Relaxed structures from a DFT study of an adlayer of (CH3)3CN on Al-terminated Al3Ta(110)

They can include metastable forms and reference structures, such as a clean host or a free molecule. Learned potentials proposed many of the starting structures, and made any amorphous part.

A slab (Al88C32H72N8Ta24), relaxed in rev-vdW-DF2 with the first 64 atoms held:
224
Lattice="13.8361 0 0 -3.2695 13.4442 0 0 0 27.5" pbc="T T F"
Al 2.39 0.84 6
Al 9.308 0.84 6
Al 0.252 2.521 6
Al 7.17 2.521 6
Al 5.032 4.201 6
Al 11.95 4.201 6
Al 2.893 5.882 6
Al 9.811 5.882 6
Al 0.755 7.562 6
Al 7.673 7.562 6
Al -1.383 9.243 6
Al 5.535 9.243 6
Al 3.397 10.923 6
Al 10.315 10.923 6
Al 1.259 12.604 6
Al 8.177 12.604 6
Al 0 0 7.36
Ta 6.918 0 7.36
Al 4.78 1.681 7.36
Ta 11.698 1.681 7.36
Ta 2.642 3.361 7.36
Al 9.56 3.361 7.36
Al 0.503 5.042 7.36
Ta 7.421 5.042 7.36
Ta -1.635 6.722 7.36
Al 5.283 6.722 7.36
Ta 3.145 8.403 7.36
Al 10.063 8.403 7.36
Al 1.007 10.083 7.36
Ta 7.925 10.083 7.36
Ta -1.131 11.764 7.36
Al 5.787 11.764 7.36
Al 2.39 0.84 8.72
Al 9.308 0.84 8.72
Al 0.252 2.521 8.72
Al 7.17 2.521 8.72
Al 5.032 4.201 8.72
Al 11.95 4.201 8.72
Al 2.893 5.882 8.72
Al 9.811 5.882 8.72
Al 0.755 7.562 8.72
Al 7.673 7.562 8.72
Al -1.383 9.243 8.72
Al 5.535 9.243 8.72
Al 3.397 10.923 8.72
Al 10.315 10.923 8.72
Al 1.259 12.604 8.72
Al 8.177 12.604 8.72
Ta 0 0 10.079
Al 6.918 0 10.079
Ta 4.78 1.681 10.079
Al 11.698 1.681 10.079
Al 2.642 3.361 10.079
Ta 9.56 3.361 10.079
Ta 0.503 5.042 10.079
Al 7.421 5.042 10.079
Al -1.635 6.722 10.079
Ta 5.283 6.722 10.079
Al 3.145 8.403 10.079
Ta 10.063 8.403 10.079
Ta 1.007 10.083 10.079
Al 7.925 10.083 10.079
Al -1.131 11.764 10.079
Ta 5.787 11.764 10.079
Al 2.396 0.848 11.417
Al 9.315 0.85 11.426
Al 0.259 2.531 11.426
Al 7.176 2.528 11.417
Al 5.039 4.211 11.426
Al 11.956 4.209 11.417
Al 2.9 5.889 11.417
Al 9.819 5.892 11.426
Al 0.762 7.572 11.426
Al 7.68 7.57 11.417
Al -1.377 9.25 11.417
Al 5.542 9.253 11.426
Al 3.403 10.931 11.417
Al 10.322 10.933 11.426
Al 1.266 12.614 11.426
Al 8.183 12.611 11.417
Ta 6.931 0.015 12.822
Ta 11.711 1.695 12.821
Ta 2.654 3.376 12.822
Ta 7.434 5.056 12.821
Ta -1.622 6.737 12.822
Ta 3.158 8.417 12.821
Ta 7.938 10.098 12.822
Ta -1.118 11.778 12.821
Al 0.016 0.016 12.918
Al 4.796 1.697 12.918
Al 9.576 3.377 12.918
Al 0.52 5.058 12.918
Al 5.3 6.738 12.918
Al 10.079 8.419 12.918
Al 1.023 10.099 12.919
Al 5.803 11.78 12.918
Al 2.378 0.892 14.048
Al 7.159 2.572 14.048
Al 11.938 4.253 14.048
Al 2.882 5.933 14.048
Al 7.662 7.614 14.048
Al -1.394 9.294 14.048
Al 3.385 10.975 14.048
Al 8.166 12.655 14.048
Al 9.374 0.817 14.07
Al 0.317 2.498 14.071
Al 5.098 4.179 14.07
Al 9.877 5.859 14.071
Al 0.821 7.54 14.07
Al 5.601 9.22 14.071
Al 10.381 10.901 14.07
Al 1.324 12.582 14.071
N 7.837 1.158 15.061
N 12.616 2.839 15.061
N 3.56 4.519 15.06
N 8.34 6.2 15.061
N -0.716 7.88 15.06
N 4.064 9.562 15.061
N 8.844 11.241 15.06
N -0.213 12.922 15.061
H 11.184 0.674 15.989
H 2.13 2.353 15.988
H 6.908 4.035 15.989
H 11.69 5.714 15.989
H 2.631 7.397 15.989
H 7.413 9.075 15.989
H -1.646 10.758 15.989
H 3.137 12.436 15.988
H 5.353 1.057 16.097
H 10.133 2.74 16.097
H 1.076 4.418 16.097
H 5.857 6.101 16.098
H 10.636 7.779 16.097
H 1.58 9.462 16.097
H 6.359 11.139 16.097
H -2.696 12.823 16.097
H 12.923 0.445 16.216
H 3.868 2.125 16.218
H 8.647 3.806 16.216
H -0.408 5.487 16.218
H 4.37 7.167 16.216
H 9.152 8.847 16.218
H 0.093 10.528 16.216
H 4.876 12.209 16.218
C 7.444 0.792 16.455
C 12.223 2.473 16.455
C 3.167 4.153 16.455
C 7.947 5.834 16.456
C -1.109 7.514 16.455
C 3.671 9.195 16.456
C 8.45 10.875 16.455
C -0.606 12.557 16.455
C 12.048 0.981 16.592
C 2.993 2.66 16.592
C 7.772 4.341 16.592
C -1.284 6.022 16.592
C 3.495 7.703 16.592
C 8.276 9.383 16.592
C -0.782 11.064 16.592
C 4 12.744 16.592
H 1.373 0.841 16.717
H 6.152 2.52 16.713
H 10.933 4.202 16.717
H 1.876 5.881 16.713
H 6.657 7.563 16.718
H 11.435 9.242 16.712
H 2.38 10.924 16.717
H 7.159 12.603 16.712
C 6.113 1.433 16.795
C 10.892 3.114 16.797
C 1.836 4.794 16.795
C 6.616 6.475 16.797
C 11.396 8.155 16.795
C 2.34 9.836 16.797
C 7.119 11.516 16.795
C -1.937 13.197 16.796
H 9.457 0.771 17.316
H 0.401 2.453 17.314
H 5.18 4.133 17.315
H 9.961 5.814 17.314
H 0.903 7.494 17.315
H 5.684 9.175 17.315
H 10.463 10.854 17.316
H 1.408 12.536 17.314
C 8.469 1.198 17.524
C -0.586 2.878 17.524
C 4.193 4.559 17.523
C 8.973 6.239 17.524
C -0.084 7.92 17.523
C 4.697 9.6 17.524
C 9.476 11.281 17.523
C 0.42 12.961 17.523
H 3.787 0.597 17.619
H 11.862 0.703 17.641
H 8.567 2.278 17.618
H 2.805 2.384 17.64
H -0.49 3.958 17.619
H 7.586 4.064 17.641
H 4.29 5.638 17.618
H 12.365 5.745 17.641
H 9.07 7.319 17.62
H 3.309 7.425 17.641
H 0.014 9 17.617
H 8.089 9.106 17.641
H 4.793 10.68 17.62
H -0.967 10.786 17.64
H 9.574 12.361 17.617
H 3.812 12.467 17.641
H 5.804 1.185 17.821
H 10.584 2.864 17.822
H 1.527 4.546 17.821
H 6.308 6.225 17.822
H 11.087 7.907 17.821
H 2.031 9.586 17.822
H 6.811 11.269 17.821
H -2.246 12.947 17.822
H 8.136 0.807 18.499
H 12.918 2.485 18.499
H 3.86 4.167 18.498
H 8.642 5.846 18.499
H -0.417 7.529 18.498
H 4.365 9.207 18.499
H 9.143 10.89 18.498
H 0.089 12.568 18.498

A slab (Al88C32H72N8Ta24), relaxed in rev-vdW-DF2 with the first 64 atoms held:
224
Lattice="13.8361 0 0 -3.2695 13.4442 0 0 0 27.5" pbc="T T F"
Al 2.39 0.84 6
Al 9.308 0.84 6
Al 0.252 2.521 6
Al 7.17 2.521 6
Al 5.032 4.201 6
Al 11.95 4.201 6
Al 2.893 5.882 6
Al 9.811 5.882 6
Al 0.755 7.562 6
Al 7.673 7.562 6
Al -1.383 9.243 6
Al 5.535 9.243 6
Al 3.397 10.923 6
Al 10.315 10.923 6
Al 1.259 12.604 6
Al 8.177 12.604 6
Al 0 0 7.36
Ta 6.918 0 7.36
Al 4.78 1.681 7.36
Ta 11.698 1.681 7.36
Ta 2.642 3.361 7.36
Al 9.56 3.361 7.36
Al 0.503 5.042 7.36
Ta 7.421 5.042 7.36
Ta -1.635 6.722 7.36
Al 5.283 6.722 7.36
Ta 3.145 8.403 7.36
Al 10.063 8.403 7.36
Al 1.007 10.083 7.36
Ta 7.925 10.083 7.36
Ta -1.131 11.764 7.36
Al 5.787 11.764 7.36
Al 2.39 0.84 8.72
Al 9.308 0.84 8.72
Al 0.252 2.521 8.72
Al 7.17 2.521 8.72
Al 5.032 4.201 8.72
Al 11.95 4.201 8.72
Al 2.893 5.882 8.72
Al 9.811 5.882 8.72
Al 0.755 7.562 8.72
Al 7.673 7.562 8.72
Al -1.383 9.243 8.72
Al 5.535 9.243 8.72
Al 3.397 10.923 8.72
Al 10.315 10.923 8.72
Al 1.259 12.604 8.72
Al 8.177 12.604 8.72
Ta 0 0 10.079
Al 6.918 0 10.079
Ta 4.78 1.681 10.079
Al 11.698 1.681 10.079
Al 2.642 3.361 10.079
Ta 9.56 3.361 10.079
Ta 0.503 5.042 10.079
Al 7.421 5.042 10.079
Al -1.635 6.722 10.079
Ta 5.283 6.722 10.079
Al 3.145 8.403 10.079
Ta 10.063 8.403 10.079
Ta 1.007 10.083 10.079
Al 7.925 10.083 10.079
Al -1.131 11.764 10.079
Ta 5.787 11.764 10.079
Al 2.386 0.829 11.419
Al 9.298 0.833 11.419
Al 0.247 2.509 11.421
Al 7.16 2.512 11.441
Al 5.026 4.195 11.396
Al 11.945 4.194 11.396
Al 2.884 5.874 11.421
Al 9.806 5.871 11.441
Al 0.745 7.555 11.419
Al 7.669 7.551 11.419
Al -1.392 9.235 11.441
Al 5.53 9.231 11.421
Al 3.392 10.916 11.396
Al 10.309 10.917 11.396
Al 1.253 12.593 11.441
Al 8.167 12.596 11.421
Ta 11.686 1.669 12.813
Ta 2.634 3.346 12.813
Ta 7.406 5.029 12.847
Ta 12.194 6.704 12.847
Ta 3.133 8.391 12.813
Ta 7.917 10.068 12.813
Ta -1.147 11.752 12.847
Ta 3.641 13.426 12.847
Al 4.766 1.653 12.923
Al 9.538 3.341 12.923
Al 0.498 5.021 12.905
Al 5.265 6.712 12.905
Al 10.049 8.376 12.923
Al 0.985 10.063 12.923
Al 5.781 11.743 12.905
Al 10.548 13.434 12.905
Al 11.961 4.129 13.99
Al 4.96 4.195 13.99
Al 3.408 10.851 13.99
Al 10.243 10.918 13.99
Al 2.402 0.789 14.054
Al 9.257 0.839 14.053
Al 0.202 2.529 14.078
Al 7.194 2.481 14.104
Al 2.915 5.835 14.077
Al 9.768 5.895 14.105
Al 7.685 7.512 14.054
Al 0.704 7.561 14.053
Al -1.359 9.203 14.104
Al 5.485 9.252 14.078
Al 1.215 12.617 14.105
Al 8.198 12.557 14.078
N 6.509 3.969 15.011
N 11.375 5.58 15.013
N -2.045 10.691 15.012
N 2.822 12.302 15.013
N 10.75 0.465 15.129
N 1.685 2.151 15.131
N 2.197 7.187 15.129
N 6.969 8.874 15.13
H 0.178 5.921 15.904
H 6.208 6.61 15.903
H 5.461 12.642 15.904
H -2.343 13.333 15.903
H 12.114 2.721 16.003
H 3.565 3.998 16.001
H 3.56 9.442 16.004
H 8.845 10.725 16.002
H 7.02 1.16 16.121
H 4.08 1.564 16.058
H 9.628 2.664 16.051
H 8.521 5.426 16.122
H -1.532 7.883 16.121
H 9.366 8.292 16.057
H 1.075 9.384 16.052
H -0.03 12.146 16.122
H -0.392 4.271 16.164
H 4.743 5.663 16.173
H 4.891 10.992 16.164
H 10.028 12.386 16.174
H 13.043 1.245 16.299
H 1.915 4.566 16.294
H 4.49 7.966 16.299
H 7.194 11.289 16.295
C 6.58 4.514 16.403
C 11.89 5.779 16.404
C -1.973 11.236 16.403
C 3.337 12.5 16.404
C 10.916 1.009 16.515
C 2.174 2.443 16.517
C -0.503 5.309 16.509
C 5.78 5.803 16.512
C 2.364 7.73 16.515
C 7.457 9.165 16.516
C 4.78 12.031 16.51
C -2.771 12.526 16.512
C 12.178 1.827 16.633
C 2.68 3.859 16.631
C 3.625 8.548 16.634
C 7.96 10.583 16.632
C 6.528 0.497 16.846
C 3.307 1.486 16.839
C 9.724 1.892 16.83
C 7.999 4.782 16.843
C 11.812 7.221 16.846
C 8.593 8.211 16.837
C 1.171 8.613 16.831
C -0.553 11.502 16.843
H 2.942 0.457 16.876
H 5.491 0.809 16.942
H 8.805 1.3 16.858
H 8.553 3.849 16.927
H 8.229 7.181 16.872
H 10.774 7.533 16.941
H 0.252 8.02 16.86
H -0.001 10.569 16.926
H 5.066 3.11 17.116
H 10.906 3.968 17.127
H 10.346 9.839 17.119
H 2.353 10.689 17.126
C 6.017 3.53 17.438
C 11.073 4.996 17.441
C 11.299 10.254 17.439
C 2.52 11.717 17.441
H 6.722 2.715 17.62
H 0.352 3.043 17.587
H -0.179 5.348 17.559
H 10.107 5.477 17.615
H 3.37 6.102 17.594
H 5.746 6.128 17.562
H -1.835 9.437 17.62
H 5.635 9.762 17.588
H 5.104 12.069 17.559
H 1.554 12.198 17.616
H 8.653 12.825 17.594
H -2.804 12.852 17.562
H 0.71 1.303 17.716
H 12.334 2.142 17.674
C 1.149 2.299 17.658
H 2.951 4.086 17.671
H 1.594 6.038 17.71
C 2.458 6.701 17.658
H 5.996 8.023 17.715
H 3.782 8.863 17.674
C 6.434 9.019 17.658
H 8.23 10.81 17.672
H 6.877 12.762 17.711
C 7.741 13.425 17.658
H 7.01 0.623 17.83
H 3.76 1.713 17.817
H 9.833 2.382 17.81
H 8.008 5.269 17.831
H -1.543 7.346 17.829
H 9.044 8.438 17.815
H 1.28 9.102 17.811
H -0.543 11.989 17.832
H 5.858 4.05 18.397
H 11.612 4.98 18.402
H 11.144 10.775 18.398
H 3.06 11.7 18.401
H 11.055 0.542 18.605
H 1.682 2.481 18.606
H 2.502 7.262 18.605
H 6.966 9.2 18.605

A slab (Al88C36H81N9Ta24), relaxed in rev-vdW-DF2 with the first 64 atoms held:
238
Lattice="13.8361 0 0 -3.2695 13.4442 0 0 0 27.5" pbc="T T F"
Al 2.39 0.84 6
Al 9.308 0.84 6
Al 0.252 2.521 6
Al 7.17 2.521 6
Al 5.032 4.201 6
Al 11.95 4.201 6
Al 2.893 5.882 6
Al 9.811 5.882 6
Al 0.755 7.562 6
Al 7.673 7.562 6
Al -1.383 9.243 6
Al 5.535 9.243 6
Al 3.397 10.923 6
Al 10.315 10.923 6
Al 1.259 12.604 6
Al 8.177 12.604 6
Al 0 0 7.36
Ta 6.918 0 7.36
Al 4.78 1.681 7.36
Ta 11.698 1.681 7.36
Ta 2.642 3.361 7.36
Al 9.56 3.361 7.36
Al 0.503 5.042 7.36
Ta 7.421 5.042 7.36
Ta -1.635 6.722 7.36
Al 5.283 6.722 7.36
Ta 3.145 8.403 7.36
Al 10.063 8.403 7.36
Al 1.007 10.083 7.36
Ta 7.925 10.083 7.36
Ta -1.131 11.764 7.36
Al 5.787 11.764 7.36
Al 2.39 0.84 8.72
Al 9.308 0.84 8.72
Al 0.252 2.521 8.72
Al 7.17 2.521 8.72
Al 5.032 4.201 8.72
Al 11.95 4.201 8.72
Al 2.893 5.882 8.72
Al 9.811 5.882 8.72
Al 0.755 7.562 8.72
Al 7.673 7.562 8.72
Al -1.383 9.243 8.72
Al 5.535 9.243 8.72
Al 3.397 10.923 8.72
Al 10.315 10.923 8.72
Al 1.259 12.604 8.72
Al 8.177 12.604 8.72
Ta 0 0 10.079
Al 6.918 0 10.079
Ta 4.78 1.681 10.079
Al 11.698 1.681 10.079
Al 2.642 3.361 10.079
Ta 9.56 3.361 10.079
Ta 0.503 5.042 10.079
Al 7.421 5.042 10.079
Al -1.635 6.722 10.079
Ta 5.283 6.722 10.079
Al 3.145 8.403 10.079
Ta 10.063 8.403 10.079
Ta 1.007 10.083 10.079
Al 7.925 10.083 10.079
Al -1.131 11.764 10.079
Ta 5.787 11.764 10.079
Al 9.312 0.842 11.406
Al 2.369 0.861 11.373
Al 7.174 2.547 11.385
Al 9.827 5.867 11.416
Al 0.764 7.55 11.445
Al 7.696 7.559 11.425
Al 5.538 9.235 11.376
Al 3.386 10.936 11.429
Al 10.316 10.923 11.404
Al 1.263 12.627 11.413
Al 0.228 2.509 11.466
Al 2.894 5.871 11.464
Al 8.166 12.597 11.47
Al 5.021 4.205 11.595
Al 11.94 4.171 11.581
Al -1.376 9.236 11.565
Ta 6.897 0.051 12.84
Ta 11.668 1.611 12.788
Ta 2.553 3.334 12.821
Ta -1.588 6.7 12.759
Ta 3.116 8.394 12.838
Ta 7.976 10.093 12.822
Ta -1.116 11.81 12.806
Al 10.53 13.427 12.844
Al 4.737 1.74 12.9
Al 9.577 3.369 12.879
Al 0.474 5.006 12.907
Ta 7.476 5.103 12.909
Al 10.137 8.395 12.851
Al 0.984 10.073 12.883
Al 5.794 11.777 12.898
Al 5.273 6.696 13.024
Al 2.349 0.761 13.937
Al 9.183 0.897 14.03
Al 7.046 2.643 13.993
Al 10.069 5.875 14.019
Al 7.616 7.716 14.03
Al 5.511 9.275 13.97
Al 10.552 10.802 14.009
Al 1.203 12.646 14.038
Al 2.984 5.755 14.127
Al 0.553 7.673 14.11
Al 3.453 10.914 14.059
Al 8.186 12.622 14.144
Al -0.063 2.628 14.174
N 1.616 2.181 14.836
N 8.458 6.295 14.835
N 2.29 7.377 14.808
N 8.928 11.095 14.847
N 10.715 0.6 15.032
N 2.787 12.437 14.963
Al 5.282 4.476 15.128
Al -1.224 5.605 15.246
H 4.226 2.229 15.418
Al -0.964 11.07 15.434
H 10.582 3.199 15.523
H 2.144 9.945 15.726
H 8.824 4.148 15.785
H 9.033 8.669 15.809
H 3.546 0.667 15.975
H 2.74 4.347 16.019
H 4.52 8.761 16.032
H 13.059 0.943 16.059
H 9.116 2.371 16.149
H 6.784 9.88 16.148
H 5.106 11.963 16.063
H 7.735 0.978 16.158
C 3.603 1.758 16.183
C 2.19 2.298 16.215
C 2.533 7.855 16.216
H 6.029 1.439 16.317
C 10.187 2.557 16.325
C 8.404 6.108 16.326
C 8.78 10.729 16.292
C 10.914 1.25 16.362
H 4.519 6.999 16.355
H 0.753 9.1 16.439
H 10.525 9.447 16.404
C 3.128 12.723 16.41
H 12.607 2.614 16.541
H 1.041 4.082 16.55
H 10.254 7.341 16.498
C 1.855 9.182 16.463
C 9.429 9.392 16.53
H 6.832 11.624 16.451
C 2.082 3.734 16.644
H 7.232 4.27 16.572
C 8.267 4.628 16.587
C 4.01 7.948 16.575
H 7.232 7.951 16.564
C 6.794 0.731 16.662
C 12.378 1.54 16.677
H 6.307 6.426 16.734
C 7.315 10.676 16.692
H 10.461 5.628 16.821
H 3.998 10.761 16.783
C 4.295 11.819 16.789
H 9.201 12.78 16.788
H 1.302 0.394 16.853
N 5.211 4.285 16.877
N -1.095 5.013 16.854
C 9.764 6.469 16.936
H 0.861 6.637 16.886
C 7.264 6.919 16.94
H 10.599 11.7 16.976
H 4.108 1.868 17.137
N -1.059 10.816 17.104
H 1.408 11.518 17.063
C 9.511 11.791 17.109
C 1.477 1.411 17.241
H 2.461 5.921 17.155
C 1.901 6.856 17.171
H 9.225 0.251 17.327
H 10.284 3.091 17.269
C 1.955 12.42 17.346
H 1.231 13.237 17.379
C 10.272 0.478 17.537
H 8.714 4.349 17.544
H 9.231 9.027 17.546
H 2.118 9.553 17.46
H 0.54 1.851 17.573
H 4.122 8.159 17.649
H 6.94 0.895 17.742
H 12.595 1.301 17.728
H 2.406 3.882 17.676
H 7.202 10.49 17.772
H 4.681 12.045 17.794
H 7.518 13 17.804
H 9.645 6.644 18.017
H 7.372 6.989 18.034
H 2.119 1.314 18.128
H 1.912 7.247 18.201
H 9.286 11.695 18.183
C 5.231 4.231 18.333
C -1.109 5.09 18.305
H -0.506 7.187 18.318
H 10.295 1.134 18.423
H 11.585 6.94 18.447
H 2.337 12.291 18.372
H 11.523 8.919 18.504
C -1.093 10.724 18.544
H 7.206 3.281 18.629
H 10.594 4.572 18.595
H 5.043 6.4 18.601
H 3.471 2.905 18.73
H 1.057 5.139 18.729
H 3.499 5.524 18.732
H 5.053 2.067 18.761
H 11.723 3.196 18.787
H 0.349 3.504 18.763
H 7.24 5.059 18.807
C -1.28 6.551 18.762
H 0.285 9.032 18.767
H 10.594 10.387 18.879
H -2.138 12.62 18.864
H -0.362 12.752 18.927
C 4.527 3.005 18.996
C 6.647 4.157 18.985
C 11.583 4.271 18.96
C 0.17 4.56 19.001
C 4.568 5.481 18.961
C -2.29 9.875 19.036
H 1.071 10.623 18.959
C 0.16 10.049 19.157
C -1.219 12.118 19.195
H -1.215 6.642 19.86
H 11.595 4.435 20.049
H 4.57 3.128 20.088
H 6.521 4.058 20.074
H 0.04 4.641 20.091
H 4.675 5.449 20.057
H -2.191 9.67 20.114
H 0.04 9.979 20.249
H -1.251 12.03 20.294

A slab (Al88C36H81N9Ta24), relaxed in rev-vdW-DF2 with the first 64 atoms held:
238
Lattice="13.8361 0 0 -3.2695 13.4442 0 0 0 27.5" pbc="T T F"
Al 2.39 0.84 6
Al 9.308 0.84 6
Al 0.252 2.521 6
Al 7.17 2.521 6
Al 5.032 4.201 6
Al 11.95 4.201 6
Al 2.893 5.882 6
Al 9.811 5.882 6
Al 0.755 7.562 6
Al 7.673 7.562 6
Al -1.383 9.243 6
Al 5.535 9.243 6
Al 3.397 10.923 6
Al 10.315 10.923 6
Al 1.259 12.604 6
Al 8.177 12.604 6
Al 0 0 7.36
Ta 6.918 0 7.36
Al 4.78 1.681 7.36
Ta 11.698 1.681 7.36
Ta 2.642 3.361 7.36
Al 9.56 3.361 7.36
Al 0.503 5.042 7.36
Ta 7.421 5.042 7.36
Ta -1.635 6.722 7.36
Al 5.283 6.722 7.36
Ta 3.145 8.403 7.36
Al 10.063 8.403 7.36
Al 1.007 10.083 7.36
Ta 7.925 10.083 7.36
Ta -1.131 11.764 7.36
Al 5.787 11.764 7.36
Al 2.39 0.84 8.72
Al 9.308 0.84 8.72
Al 0.252 2.521 8.72
Al 7.17 2.521 8.72
Al 5.032 4.201 8.72
Al 11.95 4.201 8.72
Al 2.893 5.882 8.72
Al 9.811 5.882 8.72
Al 0.755 7.562 8.72
Al 7.673 7.562 8.72
Al -1.383 9.243 8.72
Al 5.535 9.243 8.72
Al 3.397 10.923 8.72
Al 10.315 10.923 8.72
Al 1.259 12.604 8.72
Al 8.177 12.604 8.72
Ta 0 0 10.079
Al 6.918 0 10.079
Ta 4.78 1.681 10.079
Al 11.698 1.681 10.079
Al 2.642 3.361 10.079
Ta 9.56 3.361 10.079
Ta 0.503 5.042 10.079
Al 7.421 5.042 10.079
Al -1.635 6.722 10.079
Ta 5.283 6.722 10.079
Al 3.145 8.403 10.079
Ta 10.063 8.403 10.079
Ta 1.007 10.083 10.079
Al 7.925 10.083 10.079
Al -1.131 11.764 10.079
Ta 5.787 11.764 10.079
Al 0.269 2.531 11.361
Al 11.94 4.229 11.409
Al 2.901 5.874 11.393
Al 9.819 5.893 11.402
Al 3.408 10.931 11.413
Al 10.319 10.881 11.414
Al 1.27 12.603 11.421
Al 8.216 12.598 11.428
Al 9.306 0.836 11.468
Al 7.171 2.506 11.491
Al 5.035 4.2 11.46
Al 0.757 7.567 11.459
Al 7.684 7.564 11.459
Al -1.382 9.211 11.468
Al 5.552 9.237 11.465
Al 2.422 0.835 11.603
Ta 7.428 5.033 12.737
Ta 3.165 8.408 12.711
Ta -1.11 11.657 12.687
Ta 11.729 1.694 12.773
Ta 12.18 6.72 12.794
Ta 7.948 10.071 12.782
Al 9.565 3.321 12.862
Ta 2.696 3.405 12.943
Al 5.337 6.782 12.864
Al 1.006 10.036 12.882
Al -3.107 13.375 12.894
Ta 3.606 13.392 12.86
Al 4.854 1.735 13.019
Al 0.506 5.108 12.965
Al 10.069 8.394 12.974
Al 5.736 11.686 12.986
Al 0.378 2.612 13.948
Al 2.885 6.072 13.949
Al 11.984 4.186 14.03
Al 9.657 5.858 13.987
Al 3.417 10.758 14.028
Al 8.028 12.583 14.021
Al 0.922 12.7 14.03
Al 5.215 4.251 14.137
Al 10.437 10.882 14.056
N 13.196 1.004 14.241
Al 9.323 0.881 14.268
Al 7.328 2.602 14.349
Al 7.616 7.544 14.264
Al 0.774 7.594 14.262
Al 5.583 9.167 14.305
Al -1.234 9.254 14.318
N 2.64 12.316 14.69
N 3.566 4.644 14.914
N 11.159 5.505 15.003
N 8.944 11.37 15.073
Al 2.913 1.622 15.228
H 1.304 0.022 15.497
N 8.563 1.911 15.624
N 6.591 8.292 15.645
N -0.033 8.558 15.62
C 13.192 0.9 15.751
H 10.635 7.851 15.828
H 11.15 1.469 15.917
H 10.642 12.32 15.943
H 0.698 2.601 16.024
H 1.152 4.755 16.016
H 8.787 8.843 15.981
H 6.965 0.924 16.119
H 5.18 1.105 16.078
H 12.78 3.001 16.113
H 4.069 6.881 16.149
C -2.856 13.335 16.123
H 5.714 5.99 16.222
H 10.345 9.698 16.203
H 0.988 11.135 16.212
C 2.652 12.524 16.175
H 8.091 13.168 16.184
C 11.81 0.699 16.331
C -0.291 2.25 16.346
H 2.32 6.751 16.325
H 2.179 9.64 16.275
H 6.663 10.256 16.303
H 6.802 12.008 16.315
C 3.281 4.84 16.386
C 11.041 5.878 16.441
H -1.541 7.607 16.356
H 4.775 12.222 16.388
C 6.024 0.538 16.498
H 10.437 3.335 16.549
H 9.104 4.809 16.459
H 9.016 6.569 16.485
H 3.83 10.72 16.486
C 8.698 10.954 16.512
C 11.262 7.356 16.574
C 9.319 9.577 16.589
H 0.55 12.824 16.589
C 3.28 6.333 16.666
H 4.259 8.702 16.744
C 1.315 12.04 16.723
H 5.32 4.214 16.828
C 1.876 4.412 16.775
H -0.839 10.79 16.827
C 7.195 11.087 16.769
C 3.843 11.782 16.766
H 1.855 3.332 16.898
H -0.762 5.38 16.928
C 9.577 5.702 16.869
N 2.837 1.412 16.953
H 7.475 3.957 16.977
C 0.264 8.881 17.045
C 8.694 2.158 17.103
H 7.218 5.976 17.12
C 6.207 6.391 17.11
C 6.287 7.911 17.056
H 0.733 0.002 17.152
H 4.065 3.007 17.166
C 4.307 4.074 17.214
C 1.761 9.221 17.196
C 12.072 5.175 17.326
H 11.858 0.848 17.416
H -0.209 2.184 17.439
C 10.008 2.888 17.448
H 11.943 4.098 17.401
H 2.309 8.306 17.41
H 6.569 2.536 17.502
C 5.02 8.643 17.529
C -0.713 9.965 17.541
H 9.499 0.188 17.634
H 5.972 0.679 17.577
C 7.532 3.043 17.58
H 10.974 7.704 17.576
H 9.432 9.207 17.609
H 1.598 4.863 17.741
H 3.348 6.519 17.747
H 0.594 6.802 17.706
H -1.703 9.516 17.701
C 9.419 11.617 17.748
H 5.27 9.668 17.826
H 6.944 11.137 17.838
H 10.496 11.418 17.762
H 1.368 11.842 17.803
H 10.745 2.216 17.891
H 3.856 11.819 17.867
H 9.257 12.68 17.917
C 8.741 0.896 17.995
H 9.464 5.708 17.965
H 5.699 6.042 18.018
H 1.951 9.901 18.037
H 7.79 0.375 18.086
C 0.117 7.719 18.072
H 8.254 7.7 18.076
H 9.831 3.668 18.195
C 7.298 8.214 18.203
H -0.93 12.518 18.23
H 4.301 4.395 18.268
H -0.915 7.499 18.349
C 2.809 1.229 18.397
H 12.028 5.577 18.351
H 4.577 8.152 18.409
H 7.47 9.278 18.38
H -0.384 10.381 18.506
H 7.673 3.34 18.632
H 8.991 11.092 18.616
H 4.854 2.013 18.777
H 1.042 2.522 18.784
H 1.014 0.033 18.939
H 4.717 0.234 18.903
C -1.163 13.365 18.881
H 9.039 1.209 19.009
H 0.64 8.023 18.993
C 4.207 1.186 19.091
H 2.597 3.321 19.12
H 6.837 7.807 19.118
C 2.06 2.366 19.163
H -0.823 13.119 19.9
H 4.068 1.266 20.18
H 1.977 2.078 20.222
